Relaxed structures: P-3m1 MgAl2C2(10-11) on P63mc CdS(10-10)

4 cells of MgAl2C2(10-11) on 3 of CdS(10-10), with [1-210] along [0001]; the film is strained by +0.4% and −3.6% in the plane and +1.3% along its normal. The learned potential PET-MAD placed the film on the substrate, for up to three pairs of terminations. DFT then relaxed up to 6 Å on each side of the interface, with the rest of the substrate held and the rest of the film rigid, and the same atoms of each slab alone.

The interface (56 Al, 56 C, 36 Cd, 28 Mg and 36 S atoms), relaxed in r2SCAN+rVV10:
212
Lattice="0 6.7608 0 -12.4477 0 0 0 0 51.84" pbc="T T F"
S -10.373 4.019 6.645
S -6.224 4.019 6.645
S -2.075 4.019 6.645
Cd -10.37 6.305 7.397
Cd -6.221 6.305 7.397
Cd -2.071 6.305 7.397
Cd -8.298 3.365 7.885
Cd -4.149 3.365 7.885
Cd 0 3.365 7.885
S -12.446 0.775 8.033
S -8.297 0.775 8.033
S -4.147 0.775 8.033
S -8.298 4.176 10.35
S -4.149 4.176 10.35
S 0 4.176 10.35
Cd -8.298 6.713 10.453
Cd -4.149 6.713 10.453
Cd 0 6.713 10.453
S -10.373 0.842 11.577
S -6.224 0.842 11.577
S -2.075 0.842 11.577
Cd -10.373 3.383 11.577
Cd -6.224 3.383 11.577
Cd -2.075 3.383 11.577
Cd -10.373 0.003 13.972
Cd -6.224 0.003 13.972
Cd -2.075 0.003 13.972
S -10.373 4.223 13.972
S -6.224 4.223 13.972
S -2.075 4.223 13.972
S -8.299 0.842 15.17
S -4.149 0.842 15.17
S 0 0.842 15.17
Cd -8.299 3.383 15.17
Cd -4.149 3.383 15.17
Cd 0 3.383 15.17
Cd -8.299 0.003 17.566
Cd -4.149 0.003 17.566
Cd 0 0.003 17.566
S -8.299 4.223 17.566
S -4.149 4.223 17.566
S 0 4.223 17.566
S -10.373 0.842 18.764
S -6.224 0.842 18.764
S -2.075 0.842 18.764
Cd -10.373 3.383 18.764
Cd -6.224 3.383 18.764
Cd -2.075 3.383 18.764
Cd -10.373 0.003 21.159
Cd -6.224 0.003 21.159
Cd -2.075 0.003 21.159
S -10.373 4.223 21.159
S -6.224 4.223 21.159
S -2.075 4.223 21.159
S -12.437 0.86 22.263
S -8.305 0.873 22.258
Cd -8.281 3.403 22.347
Cd -4.147 3.352 22.334
S -4.142 0.825 22.389
Cd -0.028 3.401 22.407
Cd -12.344 6.564 24.532
Cd -8.339 6.746 24.608
S -4.084 4.335 24.71
S -8.293 4.221 24.761
Cd -4.07 0.126 24.866
S -0.177 4.079 24.883
Cd -10.416 3.086 25.469
S -6.32 1.102 25.626
S -10.377 0.651 25.839
S -1.833 0.836 25.799
Cd -6.098 3.618 25.981
Cd -2.542 3.311 26.389
Al -0.77 0.25 27.882
Al -6.887 1.606 27.921
Al -0.445 3.609 28.067
Al -6.87 5.207 28.167
Mg -10.359 0.168 28.384
C -5.982 3.413 28.449
C -12.198 5.352 28.541
C -12.198 1.874 28.579
C -5.942 0.058 28.698
C -2.418 3.591 28.712
Mg -4.108 5.345 28.724
Mg -4.19 1.678 28.774
Mg -10.28 3.481 28.787
C -8.68 1.756 28.89
C -2.496 0.196 29.016
C -8.666 5.137 28.977
Al -1.648 1.887 29.573
Al -7.858 3.398 29.557
Al -1.624 5.295 29.558
Al -7.947 0.106 29.671
Al -11.7 1.815 30.521
Al -5.47 3.502 30.532
Al -11.682 5.271 30.501
Al -5.522 0.096 30.618
C -4.66 1.816 31.23
C -10.87 3.534 31.212
C -4.651 5.171 31.246
C -10.886 0.158 31.275
Mg -2.895 0.164 31.344
Mg -9.156 1.807 31.421
Mg -9.137 5.149 31.383
C -1.179 1.868 31.537
C -7.371 3.485 31.511
Mg -2.899 3.552 31.493
C -1.172 5.204 31.522
C -7.404 0.113 31.605
Al -0.331 0.148 32.198
Al -6.558 1.818 32.215
Al -0.304 3.536 32.185
Al -6.564 5.167 32.221
Al -10.43 0.13 33.205
Al -4.205 1.821 33.201
Al -10.431 3.518 33.202
Al -4.206 5.213 33.207
C -3.361 0.138 33.879
C -9.585 1.829 33.879
C -3.361 3.519 33.879
C -9.585 5.209 33.879
Mg -7.847 0.132 34.023
Mg -1.623 1.822 34.023
Mg -7.847 3.512 34.023
Mg -1.623 5.202 34.023
C -12.333 0.127 34.17
C -6.109 1.817 34.17
C -12.333 3.507 34.17
C -6.109 5.198 34.17
Al -5.273 0.131 34.847
Al -11.497 1.821 34.847
Al -5.273 3.511 34.847
Al -11.497 5.202 34.847
Al -2.927 0.135 35.836
Al -9.151 1.825 35.836
Al -2.927 3.515 35.836
Al -9.151 5.205 35.836
C -8.316 0.138 36.514
C -2.092 1.829 36.514
C -8.316 3.519 36.514
C -2.092 5.209 36.514
Mg -0.354 0.132 36.659
Mg -6.578 1.822 36.659
Mg -0.354 3.512 36.659
Mg -6.578 5.202 36.659
C -4.84 0.127 36.805
C -11.064 1.817 36.805
C -4.84 3.507 36.805
C -11.064 5.198 36.805
Al -10.228 0.131 37.482
Al -4.004 1.821 37.482
Al -10.228 3.511 37.482
Al -4.004 5.202 37.482
Al -7.882 0.135 38.471
Al -1.658 1.825 38.471
Al -7.882 3.515 38.471
Al -1.658 5.205 38.471
C -0.823 0.138 39.149
C -7.047 1.829 39.149
C -0.823 3.519 39.149
C -7.047 5.209 39.149
Mg -5.309 0.132 39.294
Mg -11.533 1.822 39.294
Mg -5.309 3.512 39.294
Mg -11.533 5.202 39.294
C -9.795 0.127 39.44
C -3.571 1.817 39.44
C -9.795 3.507 39.44
C -3.571 5.198 39.44
Al -2.735 0.131 40.117
Al -8.959 1.821 40.117
Al -2.735 3.511 40.117
Al -8.959 5.202 40.117
Al -0.386 0.134 41.103
Al -6.609 1.824 41.103
Al -0.386 3.514 41.103
Al -6.609 5.204 41.103
C -5.759 0.134 41.743
C -11.983 1.824 41.743
C -5.759 3.514 41.743
C -11.983 5.204 41.743
Mg -10.24 0.132 41.898
Mg -4.016 1.822 41.898
Mg -10.24 3.512 41.898
Mg -4.016 5.203 41.898
C -2.275 0.133 42.083
C -8.499 1.823 42.083
C -2.275 3.514 42.083
C -8.499 5.204 42.083
Al -7.67 0.133 42.785
Al -1.446 1.824 42.785
Al -7.67 3.514 42.785
Al -1.446 5.204 42.785
Al -5.246 0.131 43.675
Al -11.47 1.821 43.675
Al -5.246 3.511 43.675
Al -11.47 5.202 43.675
C -10.706 0.132 44.391
C -4.482 1.822 44.391
C -10.706 3.512 44.391
C -4.482 5.202 44.391
Mg -2.819 0.139 44.669
Mg -9.043 1.829 44.669
Mg -2.819 3.519 44.669
Mg -9.043 5.209 44.669
C -7.196 0.129 44.76
C -0.972 1.819 44.76
C -7.196 3.509 44.76
C -0.972 5.2 44.76
Al -0.071 0.13 45.217
Al -6.295 1.82 45.217
Al -0.071 3.511 45.217
Al -6.295 5.201 45.217

The strained slab of P-3m1 MgAl2C2(10-11) alone (56 Al, 56 C and 28 Mg atoms), relaxed in r2SCAN+rVV10:
140
Lattice="0 6.7608 0 -12.4477 0 0 0 0 30.24" pbc="T T F"
Al -0.622 0.124 6.555
Al -6.846 1.814 6.555
Al -0.622 3.505 6.555
Al -6.846 5.195 6.555
C -5.942 0.124 7.017
C -12.165 1.815 7.017
C -5.942 3.505 7.017
C -12.165 5.195 7.017
Mg -10.321 0.128 7.119
Mg -4.097 1.817 7.119
Mg -10.321 3.508 7.119
Mg -4.097 5.198 7.119
C -2.44 0.124 7.388
C -8.664 1.815 7.388
C -2.44 3.505 7.388
C -8.664 5.195 7.388
Al -7.891 0.124 8.088
Al -1.667 1.814 8.088
Al -7.89 3.505 8.087
Al -1.667 5.195 8.088
Al -5.468 0.125 9
Al -11.692 1.815 9
Al -5.468 3.505 9
Al -11.692 5.195 9
C -10.867 0.125 9.699
C -4.643 1.815 9.699
C -10.867 3.506 9.699
C -4.643 5.196 9.699
Mg -2.902 0.126 9.88
Mg -9.126 1.816 9.88
Mg -2.902 3.506 9.88
Mg -9.126 5.197 9.88
C -7.377 0.124 10.021
C -1.153 1.814 10.021
C -7.377 3.504 10.021
C -1.153 5.194 10.021
Al -0.31 0.123 10.671
Al -6.534 1.814 10.671
Al -0.31 3.504 10.671
Al -6.534 5.194 10.671
Al -10.415 0.127 11.667
Al -4.191 1.817 11.667
Al -10.415 3.508 11.667
Al -4.191 5.198 11.667
C -3.343 0.13 12.339
C -9.567 1.82 12.339
C -3.343 3.511 12.339
C -9.567 5.201 12.339
Mg -7.829 0.123 12.484
Mg -1.605 1.814 12.484
Mg -7.829 3.504 12.484
Mg -1.605 5.194 12.484
C -12.315 0.119 12.631
C -6.091 1.809 12.631
C -12.315 3.499 12.631
C -6.091 5.189 12.631
Al -5.254 0.123 13.308
Al -11.478 1.813 13.308
Al -5.254 3.503 13.308
Al -11.478 5.194 13.308
Al -2.908 0.127 14.297
Al -9.132 1.817 14.297
Al -2.908 3.507 14.297
Al -9.132 5.197 14.297
C -8.298 0.13 14.974
C -2.074 1.82 14.974
C -8.298 3.511 14.974
C -2.074 5.201 14.974
Mg -0.336 0.123 15.119
Mg -6.559 1.814 15.119
Mg -0.336 3.504 15.119
Mg -6.559 5.194 15.119
C -4.822 0.119 15.266
C -11.046 1.809 15.266
C -4.822 3.499 15.266
C -11.046 5.189 15.266
Al -10.209 0.123 15.943
Al -3.985 1.813 15.943
Al -10.209 3.503 15.943
Al -3.985 5.194 15.943
Al -7.863 0.127 16.932
Al -1.639 1.817 16.932
Al -7.863 3.507 16.932
Al -1.639 5.197 16.932
C -0.805 0.13 17.61
C -7.029 1.82 17.61
C -0.805 3.511 17.61
C -7.029 5.201 17.61
Mg -5.29 0.123 17.754
Mg -11.514 1.814 17.754
Mg -5.29 3.504 17.754
Mg -11.514 5.194 17.754
C -9.776 0.119 17.901
C -3.553 1.809 17.901
C -9.776 3.499 17.901
C -3.553 5.189 17.901
Al -2.716 0.123 18.578
Al -8.94 1.813 18.578
Al -2.716 3.503 18.578
Al -8.94 5.194 18.578
Al -0.367 0.125 19.564
Al -6.591 1.815 19.564
Al -0.367 3.506 19.564
Al -6.591 5.196 19.564
C -5.741 0.125 20.203
C -11.965 1.815 20.203
C -5.741 3.506 20.203
C -11.965 5.196 20.203
Mg -10.222 0.124 20.358
Mg -3.998 1.814 20.358
Mg -10.222 3.504 20.358
Mg -3.998 5.194 20.358
C -2.257 0.125 20.544
C -8.481 1.815 20.544
C -2.257 3.505 20.544
C -8.481 5.196 20.544
Al -7.652 0.125 21.245
Al -1.428 1.815 21.245
Al -7.652 3.506 21.245
Al -1.428 5.196 21.245
Al -5.227 0.123 22.136
Al -11.451 1.813 22.136
Al -5.227 3.503 22.136
Al -11.451 5.193 22.136
C -10.688 0.123 22.851
C -4.464 1.814 22.851
C -10.688 3.504 22.851
C -4.464 5.194 22.851
Mg -2.801 0.131 23.13
Mg -9.024 1.821 23.13
Mg -2.801 3.511 23.13
Mg -9.024 5.201 23.13
C -7.178 0.121 23.221
C -0.954 1.811 23.221
C -7.178 3.501 23.221
C -0.954 5.191 23.221
Al -0.053 0.122 23.678
Al -6.277 1.812 23.678
Al -0.053 3.502 23.678
Al -6.277 5.193 23.678
